Relaxed surfaces of Ag2Nb3O7F3 (P21)

Miller indices refer to the conventional cell with roughly a = 12.8 Å, b = 5.6 Å, c = 5.5 Å, beta = 102.5°. A slab's termination, or an adsorbate's site, needn't be the most stable one. Unless it was free, the lattice is the bulk crystal's, which may come from another functional.

A (100) slab (4 Ag, 6 F, 6 Nb and 14 O atoms), relaxed in r2SCAN:
30
Lattice="5.4703 0 0 0 5.4773 0 0 0 26.9746" pbc="T T F"
F 2.808 4.132 7.4
F 5.363 1.376 7.458
Nb 2.596 4.16 9.227
Nb 5.326 1.372 9.307
O 1.576 0.234 9.446
O 1.191 2.961 9.442
O 3.921 2.602 9.597
O 4.288 5.303 9.6
Ag 2.666 1.426 11.387
Ag 5.353 4.043 11.39
O 0.136 1.411 11.451
F 2.565 4.16 11.495
Nb 5.376 1.349 13.269
O 3.817 2.475 13.358
O 4.355 5.2 13.358
O 1.62 0.277 13.617
O 1.082 3.002 13.616
Nb 2.641 4.128 13.706
F 5.301 1.317 15.479
O 2.871 4.066 15.524
Ag 2.618 1.434 15.585
Ag 5.401 4.051 15.588
O 1.553 0.175 17.374
O 1.186 2.876 17.377
O 3.927 2.516 17.532
O 4.311 5.243 17.528
Nb 5.331 1.317 17.748
Nb 2.591 4.106 17.668
F 2.628 4.101 19.517
F 0.073 1.346 19.575

A (100) slab (8 Ag, 12 F, 12 Nb and 28 O atoms), relaxed in r2SCAN with the first 36 atoms held:
60
Lattice="5.4703 0 0 0 5.4773 0 0 0 39.6737" pbc="T T F"
Nb 5.377 1.35 13.27
O 3.81 2.473 13.369
O 4.35 5.201 13.368
O 1.615 0.277 13.607
O 1.075 3.005 13.605
Nb 2.642 4.127 13.705
F 5.316 1.32 15.479
O 2.853 4.07 15.525
Ag 2.621 1.426 15.586
Ag 5.398 4.052 15.589
O 1.532 0.154 17.377
O 1.207 2.853 17.378
O 3.952 2.541 17.509
O 4.289 5.267 17.506
Nb 5.327 1.319 17.746
Nb 2.588 4.103 17.667
F 2.653 4.086 19.526
F 0.063 1.337 19.585
F 2.798 1.327 20.089
F 5.388 4.056 20.148
Nb 2.592 1.345 21.928
Nb 5.323 4.039 22.007
O 1.217 0.124 22.165
O 1.554 2.875 22.168
O 4.267 2.51 22.296
O 3.943 5.288 22.296
Ag 5.356 1.238 24.087
O 0.118 4.072 24.149
Ag 2.663 4.089 24.084
F 2.581 1.344 24.195
Nb 5.377 4.015 25.969
O 4.35 2.388 26.067
O 3.81 5.137 26.068
O 1.075 0.192 26.305
O 1.615 2.941 26.306
Nb 2.642 1.314 26.404
F 2.806 4.13 7.4
F 5.359 1.375 7.457
Nb 2.593 4.158 9.226
Nb 5.322 1.37 9.306
O 1.573 0.232 9.446
O 1.19 2.959 9.441
O 3.919 2.601 9.598
O 4.284 5.302 9.601
Ag 2.661 1.424 11.388
Ag 5.354 4.044 11.391
O 0.127 1.409 11.45
F 2.57 4.158 11.495
O 2.863 1.255 28.224
F 5.305 3.984 28.179
Ag 5.396 1.24 28.286
Ag 2.619 4.097 28.283
O 1.183 0.063 30.075
O 1.549 2.84 30.072
O 4.308 2.432 30.228
O 3.925 5.183 30.232
Nb 2.587 1.294 30.368
Nb 5.328 3.983 30.448
F 2.624 1.29 32.217
F 0.071 4.011 32.274
